Relaxed structures from a DFT study of an O vacancy near the interface of amorphous Al2O3 on amorphous SiO2

They can include metastable forms and reference structures, such as a clean host or a free molecule. Learned potentials proposed many of the starting structures, and made any amorphous part.

A periodic cell (Al52O147Si35), relaxed in r2SCAN:
234
Lattice="11 0 0 0 11 0 0 0 24.3453" pbc="T T T"
Al 2.673 2.712 0.072
Al 4.161 0.662 0.184
Si 7.161 7.346 0.184
O 1.024 1.999 0.319
Al 6.191 3.748 0.288
O 3.111 6.094 0.3
Si 8.954 5.189 0.367
O 4.214 8.697 0.369
O 2.534 10.568 0.389
Al 0.953 0.305 0.777
Al 10.549 2.876 0.777
O 7.756 4.319 1.097
O 9.436 1.652 1.185
O 6.164 6.573 1.155
Al 9.901 7.794 1.173
O 8.148 8.327 1.162
O 1.889 8.094 1.542
O 9.599 6.064 1.635
O 2.773 3.437 1.742
O 4.971 0.158 1.788
Al 2.463 6.426 1.843
O 5.55 3.902 1.971
Al 4.447 9.486 2.004
O 0.002 3.631 2.337
Al 8.518 1.273 2.548
O 0.795 10.895 2.532
O 10.549 8.555 2.58
Al 5.511 6.712 2.745
Al 7.493 9.105 2.694
O 7.483 10.84 2.694
Al 4.159 3.383 2.794
O 5.773 8.536 2.779
Al 7.194 4.107 2.889
Al 1.317 9.178 2.86
Al 10.32 5.149 2.977
O 1.426 5.554 3.045
O 7.136 2.261 3.143
Al 1.594 3.663 3.078
O 3.769 6.545 3.105
Al 5.894 0.892 3.193
O 3.156 9.685 3.199
O 8.787 4.389 3.653
O 4.496 1.984 3.791
O 6.329 5.56 3.845
Al 0.359 0.874 3.939
O 9.641 1.338 3.936
O 1.637 2.084 4.017
O 8.349 8.345 4.005
O 3.107 4.038 4.169
O 10.225 6.255 4.314
Al 10.199 7.987 4.289
O 0.989 8.538 4.492
Al 2.98 5.801 4.621
O 5.542 10.772 4.622
Al 3.856 10.235 4.722
Al 3.178 2.249 5.041
Al 9.137 5.162 5.318
Al 9.373 2.372 5.363
O 10.798 3.381 5.396
O 0.242 10.872 5.449
O 2.97 0.478 5.619
O 4.333 5.728 5.745
Al 6.173 5.915 5.673
Al 7.86 8.189 5.728
O 3.531 8.759 5.654
O 7.964 6.36 5.909
O 8.316 3.629 6.016
Al 1.842 8.292 5.969
O 7.951 10.021 6.041
O 1.931 6.54 6.059
O 6.074 7.709 6.086
O 9.805 8.334 6.132
Al 6.474 0.002 6.179
Al 9.661 10.421 6.402
Al 1.558 0.112 6.612
O 6.494 1.636 6.603
O 3.432 3 6.649
O 9.472 1.228 6.691
O 10.248 5.484 6.732
O 6.032 4.581 6.945
Al 4.716 8.464 6.903
Al 10.916 3.924 7.031
Al 7.051 3.154 7.109
Al 4.276 4.581 7.209
O 5.582 9.956 7.226
O 1.645 9.474 7.357
Al 9.784 6.919 7.606
O 1.232 1.447 7.691
O 1.483 4.227 7.687
Al 1.787 5.94 7.789
O 10.076 10.473 8.15
Al 10.463 1.302 8.314
Al 2.467 2.815 8.255
O 3.492 5.891 8.291
O 10.065 3.09 8.361
O 0.436 6.972 8.434
O 8.719 8.117 8.487
O 3.97 8.745 8.527
O 8.67 5.69 8.736
O 7.298 3.302 8.916
O 4.189 3.62 8.93
Al 2.397 9.367 9.018
Al 5.667 9.615 8.98
Al 8.886 9.711 9.197
Al 8.923 4.037 9.334
O 7.278 10.4 9.29
Al 7.707 6.996 9.396
O 6.186 7.919 9.601
O 5.005 0.123 9.692
Al 5.77 3.645 9.798
O 1.88 2.713 9.939
O 2.385 10.85 9.957
Al 3.662 5.337 10.106
O 10.792 1.019 10.156
O 1.719 5.441 10.159
Al 0.646 6.866 10.22
O 1.855 8.199 10.301
O 5.565 5.287 10.355
Al 6.623 0.655 10.484
Al 1.534 1.223 10.817
O 9.466 9.862 10.809
O 8.252 1.233 10.887
O 9.759 4.139 10.87
O 5.868 2.407 11.074
O 7.736 6.728 11.125
O 3.962 6.86 11.106
O 10.273 7.237 11.147
Al 3.988 10.826 11.101
Si 9.603 0.409 11.182
Al 5.818 6.963 11.205
Al 1.473 3.944 11.273
Si 2.893 7.973 11.617
O 3.286 4.138 11.661
O 3.657 9.313 11.86
O 5.773 10.916 11.914
O 3.033 0.957 12.073
Si 9.018 7.057 12.129
O 0.897 2.344 12.197
O 7.567 3.97 12.189
Si 9.15 4.27 12.37
Si 6.404 2.961 12.567
O 0.871 4.944 12.602
O 10.131 0.601 12.696
O 1.957 7.37 12.764
O 5.98 7.763 12.767
O 9.232 5.734 13.027
O 8.552 8.233 13.127
Si 10.738 1.976 13.319
O 5.286 3.872 13.3
Si 3.679 4.023 13.257
O 9.692 3.175 13.398
Si 6.068 0.241 13.476
O 6.831 1.688 13.474
Si 1.614 5.975 13.565
Si 3.208 1.1 13.709
Si 7.054 8.403 13.782
O 3.089 2.69 13.99
O 3.056 5.311 14.019
O 6.875 10.013 14.09
O 4.632 0.498 14.168
O 2.118 0.217 14.492
O 0.674 6.4 14.783
O 0.099 1.688 14.858
O 6.998 7.718 15.242
Si 1.033 0.621 15.634
Si 0.008 6.487 16.236
O 0.26 10.343 16.203
O 9.821 5.4 16.449
O 10.38 7.96 16.491
Si 6.862 7.822 16.846
O 1.773 1.336 16.853
O 1.179 6.217 17.301
O 5.406 7.254 17.268
Si 10.713 9.304 17.323
O 7.111 9.398 17.289
O 7.815 6.709 17.529
O 8.187 1.164 17.64
Si 8.845 5.495 17.751
O 1.66 3.695 17.852
O 8.176 3.999 17.942
O 3.216 8.263 17.973
O 9.455 9.936 18.096
Si 7.975 10.559 18.092
Si 1.82 2.147 18.23
Si 1.867 5.215 18.348
O 3.436 5.639 18.349
Si 4.245 7.061 18.348
O 0.736 8.944 18.511
Si 8.028 2.512 18.612
O 3.259 1.909 18.93
O 9.747 6.045 18.987
Si 2.229 8.895 19.078
O 0.723 1.545 19.292
O 6.551 2.257 19.267
O 2.669 10.393 19.393
O 7.261 10.72 19.548
O 1.113 5.306 19.786
O 9.098 2.493 19.851
O 4.788 7.227 19.885
Si 3.319 0.711 20.023
Si 6.354 0.918 20.187
O 4.842 0.408 20.321
Si 10.652 5.801 20.312
O 2.383 7.954 20.392
Si 0.775 1.381 20.93
O 9.72 4.774 21.138
Si 3.746 7.44 21.125
Si 9.62 3.189 21.237
O 2.356 1.134 21.286
O 10.923 6.992 21.338
O 0.149 2.732 21.542
O 10.858 0.235 21.596
O 6.734 1.257 21.68
O 3.584 6.135 22.037
O 4.291 8.647 22.07
O 9.84 9.041 22.315
O 8.628 2.817 22.446
Si 0.017 7.946 22.628
Si 10.004 10.559 22.818
Si 7.659 1.602 22.927
O 1.527 8.491 22.891
O 8.591 0.284 23.129
O 2.652 3.952 23.239
Si 5.116 9.148 23.341
Si 3.649 5.201 23.377
O 5.152 10.722 23.434
O 6.505 8.339 23.459
O 5.166 4.666 23.61
O 8.143 6.273 23.806
O 6.73 2.159 24.127
O 10.628 7.319 24.061
O 10.086 4.244 24.16
O 10.803 10.429 24.22
Al 2.404 8.813 24.318

A periodic cell (Al52O147Si35, charge +1, net moment 1 μB), relaxed in r2SCAN:
234
Lattice="11 0 0 0 11 0 0 0 24.3453" pbc="T T T"
Al 5.199 1.075 0.019
Al 2.561 2.739 0.07
Si 7.104 7.29 0.245
O 1 1.958 0.28
Al 6.215 3.978 0.315
O 3.116 6.057 0.316
O 4.11 8.848 0.295
Si 8.984 5.179 0.36
O 2.366 10.51 0.596
Al 0.772 0.292 0.839
Al 10.513 2.841 0.791
O 7.805 4.261 1.089
O 9.431 1.575 1.168
O 6.119 6.46 1.196
Al 9.845 7.783 1.179
O 8.089 8.285 1.188
O 9.619 6.042 1.616
O 1.882 8.088 1.551
Al 3.832 10.103 1.616
O 4.987 0.462 1.682
O 2.832 3.236 1.744
O 5.551 3.849 1.94
Al 2.453 6.431 1.859
O 10.982 3.502 2.362
Al 8.541 1.243 2.584
O 10.546 8.527 2.562
O 0.646 10.898 2.571
O 7.45 10.846 2.669
O 1.327 5.456 2.828
Al 5.477 6.783 2.806
Al 7.415 9.087 2.753
Al 4.188 3.406 2.854
Al 7.218 4.116 2.927
Al 10.395 5.133 2.945
O 5.786 8.498 2.892
Al 1.26 9.188 2.863
O 7.171 2.273 3.141
Al 1.598 3.599 3.065
O 3.717 6.508 3.151
O 3.08 9.87 3.17
Al 5.936 0.927 3.261
O 8.823 4.407 3.627
O 6.293 5.51 3.847
O 4.55 2.029 3.86
Al 0.355 0.881 4.008
O 9.63 1.32 3.976
O 1.687 2.038 4.027
O 8.396 8.372 4.019
O 3.068 4.07 4.142
O 10.288 6.234 4.295
Al 10.207 7.967 4.295
O 1.006 8.516 4.484
O 5.573 10.784 4.625
Al 3.067 5.796 4.716
Al 3.908 10.187 4.694
Al 3.205 2.193 5.083
Al 9.185 5.151 5.297
Al 9.389 2.339 5.416
O 10.838 3.317 5.409
O 0.271 10.854 5.482
O 3.022 0.43 5.635
O 3.568 8.708 5.607
Al 6.227 5.886 5.697
Al 7.887 8.175 5.737
O 4.401 5.69 5.794
O 8.003 6.342 5.865
O 8.346 3.624 6.002
Al 1.867 8.27 5.963
O 1.979 6.515 6.074
O 6.115 7.677 6.13
O 9.839 8.309 6.142
O 7.977 10.001 6.066
Al 6.506 10.988 6.198
Al 9.691 10.384 6.436
Al 1.606 0.081 6.631
O 6.547 1.631 6.579
O 9.49 1.194 6.731
O 3.469 2.987 6.652
O 10.284 5.462 6.718
Al 4.739 8.445 6.899
Al 10.957 3.905 7.034
O 6.09 4.564 6.98
Al 7.102 3.138 7.126
O 5.587 9.947 7.219
Al 4.335 4.545 7.256
O 1.689 9.44 7.354
Al 9.823 6.892 7.616
O 1.274 1.423 7.698
O 1.524 4.205 7.688
Al 1.832 5.912 7.838
O 10.125 10.44 8.174
Al 10.503 1.278 8.336
Al 2.503 2.791 8.269
O 3.54 5.86 8.314
O 10.104 3.073 8.363
O 0.468 6.951 8.439
O 8.751 8.096 8.489
O 3.995 8.718 8.519
O 8.702 5.67 8.728
O 7.343 3.275 8.929
O 4.236 3.576 8.933
Al 2.431 9.348 9.027
Al 5.695 9.597 8.979
Al 8.916 9.687 9.213
Al 8.963 4.02 9.34
O 7.308 10.386 9.281
Al 7.734 6.976 9.394
O 6.215 7.904 9.6
O 5.035 0.102 9.694
Al 5.812 3.627 9.809
O 1.907 2.698 9.947
O 2.415 10.839 9.957
Al 3.697 5.324 10.133
O 1.747 5.43 10.144
O 10.82 1.002 10.171
Al 0.673 6.856 10.23
O 1.887 8.184 10.306
O 5.594 5.271 10.36
Al 6.652 0.638 10.488
Al 1.563 1.208 10.83
O 9.486 9.846 10.827
O 8.278 1.217 10.895
O 9.796 4.132 10.874
O 5.891 2.392 11.083
O 7.765 6.717 11.124
O 3.994 6.848 11.12
O 10.298 7.23 11.15
Al 4.018 10.818 11.108
Si 9.627 0.393 11.196
Al 5.85 6.955 11.209
Al 1.49 3.935 11.273
Si 2.925 7.965 11.624
O 3.304 4.136 11.666
O 3.69 9.304 11.861
O 5.796 10.914 11.921
O 3.047 0.935 12.087
Si 9.043 7.051 12.132
O 0.92 2.343 12.202
O 7.59 3.963 12.176
Si 9.171 4.266 12.369
Si 6.426 2.959 12.571
O 0.889 4.952 12.59
O 10.159 0.594 12.708
O 1.984 7.369 12.77
O 6.011 7.766 12.765
O 9.252 5.728 13.03
O 8.581 8.227 13.132
Si 10.758 1.977 13.319
O 5.309 3.878 13.299
Si 3.7 4.02 13.264
O 9.707 3.171 13.399
Si 6.093 0.242 13.481
O 6.85 1.692 13.486
Si 1.629 5.974 13.563
Si 3.232 1.091 13.722
Si 7.082 8.411 13.776
O 3.119 2.682 13.994
O 3.063 5.301 14.029
O 6.912 10.02 14.089
O 4.655 0.485 14.177
O 2.144 0.223 14.53
O 0.675 6.411 14.77
O 0.119 1.705 14.862
O 7.015 7.737 15.245
Si 1.039 0.637 15.643
Si 10.984 6.523 16.207
O 0.251 10.367 16.215
O 9.798 5.433 16.424
O 10.342 7.991 16.468
Si 6.853 7.856 16.839
O 1.748 1.354 16.884
O 1.145 6.28 17.294
O 5.386 7.312 17.256
Si 10.688 9.323 17.314
O 7.097 9.431 17.299
O 7.785 6.734 17.538
O 8.191 1.192 17.656
Si 8.825 5.526 17.723
O 1.664 3.758 17.811
O 8.169 4.024 17.931
O 3.224 8.358 17.997
O 9.441 9.96 18.111
Si 7.963 10.586 18.097
Si 1.795 2.218 18.221
Si 1.853 5.276 18.318
O 3.415 5.713 18.33
Si 4.233 7.128 18.337
O 0.706 8.939 18.503
Si 7.989 2.547 18.596
O 3.222 1.963 18.946
O 9.731 6.064 18.961
Si 2.19 8.943 19.083
O 6.484 2.29 19.197
O 0.676 1.69 19.307
O 2.557 10.456 19.442
O 7.226 10.77 19.554
O 1.106 5.342 19.77
O 8.995 2.537 19.904
O 4.776 7.258 19.884
Si 3.256 0.765 20.032
Si 6.281 0.966 20.125
O 4.782 0.435 20.319
Si 10.644 5.851 20.273
O 2.361 7.991 20.391
Si 0.722 1.435 20.924
O 9.731 4.835 21.138
Si 3.731 7.492 21.108
Si 9.553 3.268 21.249
O 2.308 1.225 21.304
O 10.886 7.054 21.291
O 10.846 0.212 21.507
O 6.627 1.402 21.627
O 0.025 2.706 21.637
O 4.278 8.725 22.03
O 3.546 6.201 22.054
O 9.735 9.074 22.267
O 8.489 3.009 22.465
Si 10.924 7.989 22.589
Si 9.964 10.593 22.729
Si 7.635 1.696 22.803
O 1.433 8.552 22.855
O 8.575 0.411 22.997
O 2.725 3.915 23.217
Si 5.105 9.137 23.327
Si 3.657 5.235 23.358
O 5.408 10.699 23.395
O 5.187 4.707 23.527
O 6.412 8.22 23.489
O 8.091 6.223 23.835
O 10.545 7.362 24.026
O 6.584 2.175 24.073
O 10.719 10.459 24.147
O 10.116 4.219 24.162
Al 2.286 8.793 24.295

A periodic cell (Al52O147Si35, charge -1, net moment 1 μB), relaxed in r2SCAN:
234
Lattice="11 0 0 0 11 0 0 0 24.3453" pbc="T T T"
Al 2.752 2.646 0.017
Al 2.436 8.487 -0.002
O 3.001 6.337 0.161
Si 7.157 7.302 0.227
O 1.095 1.913 0.295
Al 6.158 3.922 0.295
Si 8.982 5.135 0.351
O 4.247 8.775 0.36
O 2.417 10.318 0.564
Al 0.917 0.215 0.772
Al 10.584 2.792 0.75
O 7.768 4.255 1.049
O 9.37 1.633 1.103
O 6.145 6.491 1.157
Al 9.871 7.742 1.238
O 8.129 8.271 1.209
O 9.625 5.994 1.611
Al 3.862 10.063 1.617
O 5.004 0.41 1.675
O 2.837 3.326 1.705
O 1.913 8.03 1.653
Al 2.453 6.369 1.844
O 5.558 3.877 1.949
O 10.986 3.469 2.338
Al 8.536 1.254 2.536
O 0.682 10.871 2.524
O 10.579 8.501 2.603
O 7.48 10.829 2.667
Al 4.189 3.363 2.809
O 1.329 5.419 2.809
Al 5.524 6.748 2.779
Al 7.442 9.075 2.772
Al 7.216 4.093 2.905
Al 10.404 5.09 2.944
Al 1.296 9.167 2.915
Al 1.611 3.571 3.012
O 5.835 8.449 2.954
O 7.158 2.255 3.115
O 3.773 6.391 3.055
Al 5.93 0.889 3.213
O 3.103 9.854 3.182
O 8.829 4.364 3.612
O 4.553 2 3.83
O 6.335 5.503 3.838
Al 0.352 0.869 3.941
O 9.638 1.348 3.928
O 1.677 2.027 3.993
O 8.431 8.393 4.045
O 3.089 4.003 4.122
O 10.265 6.223 4.269
Al 10.243 7.96 4.341
Al 3.098 5.726 4.628
O 1.009 8.559 4.57
O 5.578 10.778 4.621
Al 3.904 10.194 4.71
Al 3.207 2.224 5.051
Al 9.165 5.152 5.275
Al 9.406 2.369 5.375
O 10.843 3.356 5.414
O 0.242 10.911 5.458
O 3.028 0.472 5.617
O 3.576 8.719 5.626
O 4.415 5.673 5.744
Al 6.226 5.892 5.692
Al 7.88 8.181 5.747
O 7.987 6.347 5.836
O 1.923 6.363 5.796
O 8.319 3.619 5.974
Al 1.898 8.192 6.065
O 7.969 10.015 6.076
O 6.113 7.667 6.208
O 9.813 8.298 6.179
Al 6.487 10.993 6.191
Al 9.682 10.42 6.419
Al 1.594 0.159 6.592
O 6.505 1.628 6.614
O 3.443 3.017 6.646
O 9.466 1.233 6.706
O 10.228 5.478 6.705
Al 4.707 8.441 6.941
Al 10.98 3.966 7.033
O 6.085 4.569 6.988
Al 7.091 3.136 7.114
Al 4.325 4.564 7.229
O 5.579 9.953 7.226
O 1.683 9.592 7.366
Al 1.871 6.091 7.647
Al 9.79 6.897 7.622
O 1.242 1.506 7.672
O 1.526 4.325 7.716
O 10.084 10.488 8.167
Al 10.48 1.321 8.302
Al 2.465 2.872 8.255
O 3.556 5.876 8.284
O 10.096 3.116 8.351
O 0.375 6.852 8.493
O 8.732 8.11 8.514
O 4.018 8.774 8.592
O 8.631 5.68 8.716
O 7.327 3.264 8.932
O 4.217 3.607 8.948
Al 2.398 9.341 8.991
Al 5.674 9.631 8.986
Al 8.895 9.711 9.199
Al 8.938 4.044 9.319
O 7.29 10.412 9.298
Al 7.711 6.996 9.405
O 6.213 7.935 9.646
O 5.021 0.143 9.714
Al 5.797 3.635 9.809
O 1.909 2.714 9.951
O 2.39 10.821 9.988
Al 3.69 5.349 10.091
O 10.798 1.032 10.158
Al 0.678 6.814 10.228
O 1.794 5.43 10.268
O 1.87 8.175 10.307
O 5.599 5.281 10.369
Al 6.634 0.655 10.501
Al 1.548 1.213 10.801
O 9.479 9.857 10.813
O 8.261 1.225 10.927
O 9.732 4.152 10.873
O 5.886 2.412 11.108
O 7.778 6.726 11.139
O 3.998 6.855 11.12
Al 3.98 10.803 11.098
Si 9.618 0.403 11.182
Al 5.844 6.964 11.216
O 10.336 7.22 11.204
Al 1.546 3.932 11.314
Si 2.909 7.958 11.614
O 3.339 4.095 11.722
O 3.664 9.3 11.89
O 5.792 10.898 11.929
O 3.058 0.944 12.098
Si 9.058 7.046 12.143
O 0.926 2.328 12.201
O 7.561 3.983 12.248
Si 9.148 4.269 12.378
Si 6.413 2.953 12.603
O 10.161 0.586 12.698
O 0.901 4.891 12.667
O 2.001 7.341 12.785
O 6.014 7.748 12.791
O 9.252 5.724 13.055
O 8.59 8.224 13.15
Si 10.757 1.971 13.303
Si 3.701 3.997 13.314
O 9.7 3.159 13.387
O 5.307 3.84 13.385
Si 6.085 0.225 13.484
O 6.847 1.672 13.5
Si 1.643 5.957 13.587
Si 3.232 1.077 13.727
Si 7.09 8.401 13.785
O 3.105 2.66 14.045
O 3.072 5.286 14.081
O 6.905 10.006 14.108
O 4.653 0.469 14.194
O 2.142 0.203 14.535
O 0.691 6.418 14.797
O 0.112 1.699 14.851
O 7.035 7.727 15.26
Si 1.04 0.645 15.637
Si 10.991 6.536 16.224
O 0.251 10.385 16.235
O 9.806 5.449 16.458
O 10.342 8.005 16.474
Si 6.856 7.855 16.849
O 1.752 1.383 16.865
O 1.142 6.309 17.327
O 5.383 7.314 17.253
Si 10.685 9.335 17.324
O 7.094 9.433 17.304
O 7.782 6.739 17.568
O 8.189 1.198 17.657
O 1.665 3.785 17.791
Si 8.835 5.539 17.761
O 8.179 4.034 17.956
O 3.21 8.361 17.972
O 9.433 9.965 18.117
Si 7.956 10.594 18.103
Si 1.79 2.244 18.205
Si 1.847 5.29 18.339
Si 4.229 7.148 18.34
O 3.41 5.731 18.358
O 0.7 8.948 18.513
Si 7.988 2.549 18.611
O 3.216 2.002 18.936
O 9.734 6.088 18.998
Si 2.195 8.968 19.068
O 6.476 2.293 19.187
O 0.662 1.716 19.277
O 2.563 10.494 19.357
O 7.214 10.776 19.551
O 1.093 5.32 19.784
O 8.986 2.52 19.914
O 4.785 7.316 19.871
Si 3.246 0.786 20.006
Si 6.274 0.976 20.133
O 4.769 0.444 20.288
Si 10.638 5.833 20.319
O 2.384 8.053 20.392
Si 0.697 1.439 20.897
O 9.688 4.811 21.135
Si 3.745 7.52 21.116
O 2.281 1.213 21.265
Si 9.529 3.242 21.279
O 10.794 0.222 21.436
O 10.919 7.001 21.36
O 6.617 1.412 21.619
O 0.023 2.712 21.623
O 3.539 6.168 21.959
O 4.314 8.687 22.09
O 9.811 9.057 22.255
O 8.478 2.953 22.482
Si 10.987 7.978 22.641
Si 9.963 10.592 22.705
Si 7.592 1.653 22.85
O 1.51 8.474 22.898
O 8.537 0.352 22.954
O 2.599 4.019 23.311
Si 3.575 5.288 23.336
Si 5.169 9.158 23.369
O 5.395 10.724 23.408
O 6.51 8.264 23.463
O 5.096 4.763 23.592
O 8.141 6.226 23.82
O 6.534 2.157 24.063
O 10.121 4.187 24.146
O 10.582 7.388 24.079
O 10.745 10.529 24.095
Al 4.954 1.151 24.311

A periodic cell (Al52O147Si35, charge +2), relaxed in HSE06:
234
Lattice="11 0 0 0 11 0 0 0 24.3453" pbc="T T T"
O 0.406 2.15 0.058
O 3.829 9.413 0.233
Si 7.063 7.132 0.306
Al 6.513 4.303 0.386
O 3.331 6.161 0.41
O 8.401 4.124 0.582
O 1.898 10.842 0.583
Al 6.288 0.539 0.726
Al 0.197 0.566 0.927
Al 9.994 3.052 0.855
Al 9.85 7.919 1.037
O 8.053 8.256 1.043
O 6.415 6.03 1.335
O 9.432 1.469 1.395
Al 3.441 10.781 1.429
O 4.713 1.019 1.482
O 9.617 6.17 1.464
O 1.81 8.239 1.503
O 2.902 3.369 1.746
Al 2.449 6.569 1.82
O 5.916 3.609 1.902
O 7.306 10.843 2.118
Al 4.387 2.715 2.175
O 10.842 3.623 2.309
O 1.197 5.593 2.521
O 10.477 8.602 2.47
O 0.391 0.004 2.637
Al 7.355 9.061 2.579
Al 8.381 1.163 2.741
O 5.848 8.274 2.7
Al 10.377 5.285 2.807
Al 5.403 6.615 2.8
Al 1.17 9.376 2.786
Al 1.609 3.733 2.855
O 3.009 10.209 3.034
Al 7.087 4.083 3.217
O 3.641 6.535 3.203
O 8.729 4.539 3.537
O 7.155 2.251 3.579
O 1.601 2.086 3.792
O 8.342 8.548 3.942
O 4.407 2.446 3.982
O 6.153 5.435 3.964
Al 0.245 1.035 4.075
O 9.441 1.208 4.119
O 10.207 6.328 4.21
Al 10.168 8.071 4.213
O 2.385 4.264 4.446
O 0.946 8.663 4.408
Al 5.829 1.706 4.599
Al 3.781 10.462 4.6
O 5.509 10.973 4.743
Al 2.961 5.854 4.772
Al 2.857 2.584 5.015
Al 9.093 5.247 5.197
O 3.512 8.947 5.504
O 2.883 0.661 5.568
Al 9.289 2.235 5.555
O 10.854 2.944 5.566
O 0.176 10.964 5.559
Al 6.104 5.966 5.738
Al 7.84 8.216 5.658
O 7.909 6.397 5.826
O 8.299 3.645 5.929
O 4.303 5.749 5.854
Al 1.826 8.446 5.891
O 1.941 6.716 6.103
O 6.035 7.775 6.062
O 9.774 8.349 6.07
O 7.929 9.999 6.086
O 6.443 1.75 6.296
Al 6.516 10.957 6.315
Al 9.658 10.357 6.473
Al 1.562 0.206 6.636
O 10.218 5.414 6.604
O 3.385 3.054 6.685
Al 4.653 8.58 6.803
O 9.204 1.137 6.897
Al 10.902 3.865 7.026
O 6.022 4.59 6.962
Al 7.091 3.236 7.123
Al 4.256 4.57 7.291
O 1.68 9.548 7.329
O 5.531 10.017 7.292
Al 9.768 6.818 7.604
O 1.43 4.264 7.711
O 1.194 1.472 7.767
Al 1.786 5.973 7.778
O 10.118 10.403 8.197
Al 2.418 2.848 8.297
Al 10.431 1.261 8.391
O 10.023 3.066 8.364
O 3.453 5.839 8.354
O 0.385 6.89 8.444
O 8.731 8.053 8.478
O 3.95 8.699 8.454
O 8.646 5.625 8.694
O 7.275 3.243 8.9
O 4.196 3.567 8.95
Al 2.408 9.373 9.003
Al 5.654 9.522 9.018
Al 8.899 9.644 9.221
O 7.28 10.337 9.271
Al 8.915 3.995 9.372
Al 7.714 6.949 9.404
O 6.19 7.86 9.617
O 5.016 0.037 9.729
Al 5.75 3.593 9.842
O 1.867 2.705 9.985
O 2.396 10.837 9.974
O 10.784 0.98 10.198
Al 3.641 5.303 10.156
O 1.71 5.414 10.241
Al 0.645 6.832 10.236
O 1.867 8.167 10.252
O 5.562 5.237 10.375
Al 6.624 0.571 10.518
Al 1.536 1.198 10.847
O 9.453 9.813 10.834
O 8.248 1.171 10.873
O 9.749 4.108 10.893
O 5.881 2.349 11.094
O 7.746 6.668 11.125
O 3.978 6.832 11.104
O 10.265 7.196 11.149
Al 3.983 10.793 11.135
Si 9.593 0.356 11.21
Al 5.828 6.905 11.226
Al 1.477 3.913 11.335
Si 2.892 7.937 11.582
O 3.299 4.104 11.691
O 3.65 9.269 11.85
O 5.767 10.872 11.949
O 3.028 0.913 12.116
Si 9.021 7.011 12.138
O 0.891 2.289 12.236
O 7.576 3.914 12.201
Si 9.152 4.227 12.4
Si 6.417 2.906 12.589
O 10.102 0.56 12.723
O 0.886 4.874 12.687
O 1.94 7.315 12.699
O 5.994 7.708 12.781
O 9.234 5.694 13.043
O 8.552 8.189 13.129
Si 10.727 1.922 13.349
O 5.304 3.82 13.319
Si 3.702 3.995 13.284
O 9.696 3.134 13.427
Si 6.071 0.201 13.507
O 6.848 1.638 13.493
Si 1.656 5.952 13.566
Si 3.22 1.079 13.748
Si 7.06 8.365 13.786
O 3.102 2.67 14.018
O 3.102 5.305 14.024
O 6.875 9.967 14.106
O 4.644 0.477 14.202
O 2.151 0.207 14.57
O 0.766 6.458 14.789
O 0.075 1.607 14.889
O 7.018 7.699 15.258
Si 1.034 0.581 15.678
Si 0.114 6.468 16.237
O 0.323 10.278 16.277
O 9.959 5.338 16.399
O 10.443 7.9 16.584
O 1.709 1.32 16.927
Si 6.955 7.774 16.855
O 1.299 6.201 17.293
O 7.88 6.586 17.449
O 5.51 7.273 17.36
Si 10.813 9.238 17.401
O 7.268 9.324 17.357
Si 8.93 5.401 17.644
O 8.349 1.069 17.669
O 1.859 3.707 17.846
O 8.326 3.887 17.87
O 3.37 8.347 18.115
Si 1.913 2.168 18.247
O 9.588 9.867 18.238
Si 8.111 10.48 18.16
Si 2.016 5.229 18.335
O 3.553 5.707 18.443
Si 4.376 7.119 18.457
Si 8.154 2.436 18.566
O 0.849 8.855 18.576
O 3.353 1.862 18.913
O 9.788 5.925 18.922
O 6.669 2.224 19.203
Si 2.317 8.899 19.191
O 0.822 1.695 19.41
O 2.61 10.43 19.554
O 7.387 10.72 19.614
O 1.205 5.262 19.757
O 9.205 2.455 19.875
Si 3.418 0.714 20.042
O 4.934 7.287 19.989
Si 6.43 0.92 20.15
Si 10.735 5.76 20.189
O 4.938 0.356 20.275
O 2.517 7.99 20.524
Si 0.95 1.377 20.992
O 9.883 4.748 21.14
Si 9.689 3.183 21.218
O 10.945 7.002 21.162
Si 3.921 7.549 21.236
O 2.524 1.233 21.341
O 6.692 1.434 21.645
O 0.056 0.246 21.703
O 0.285 2.756 21.713
O 4.418 8.871 22.089
O 9.8 9.039 22.118
O 3.79 6.27 22.187
O 8.739 2.843 22.471
Si 10.894 7.895 22.461
Si 10.023 10.499 22.733
Si 7.733 1.605 22.817
O 8.648 0.295 22.862
O 1.304 8.481 22.954
O 2.481 4.203 23.16
Al 0.975 3.465 23.359
Si 3.702 5.24 23.468
Si 5.076 9.158 23.523
O 5.156 4.514 23.679
O 7.97 6.185 23.678
O 10.28 7.121 23.803
O 5.898 7.815 23.85
O 6.012 10.406 23.819
O 10.567 4.466 23.93
O 6.973 1.923 24.222
Si 9.34 5.49 24.323
Al 2.044 9.144 24.326
O 10.516 10.247 24.27
